Relaxed structures from a DFT study of the gas-phase protolysis InF3 + N2H4 → In(NH2NH)F2 + HF

They can include metastable forms and fragments. Learned potentials proposed many of the starting structures.

A free molecule (2 F, 3 H, 1 In and 2 N atoms, singlet), relaxed in ωB97X-D3(BJ):
8
pbc="F F F"
In -1.462 0.172 -0.041
F -2.798 0.095 -1.452
F -2.292 0.484 1.675
N 0.465 0.035 -0.482
H 0.789 -0.281 -1.386
N 1.383 -0.081 0.588
H 2.135 0.588 0.467
H 1.781 -1.013 0.63

The reactants' complex (3 F, 4 H, 1 In and 2 N atoms, singlet), relaxed in ωB97X-D3(BJ):
10
pbc="F F F"
In -0.316 0.676 1.356
F -0.036 2.2 0.149
F -2.177 0.181 1.677
F 1.002 0.284 2.726
N 0.774 -0.156 -1.368
H 0.572 0.84 -1.329
H 0.496 -0.527 -2.269
N 0.032 -0.792 -0.322
H 0.551 -1.607 -0.008
H -0.896 -1.099 -0.612
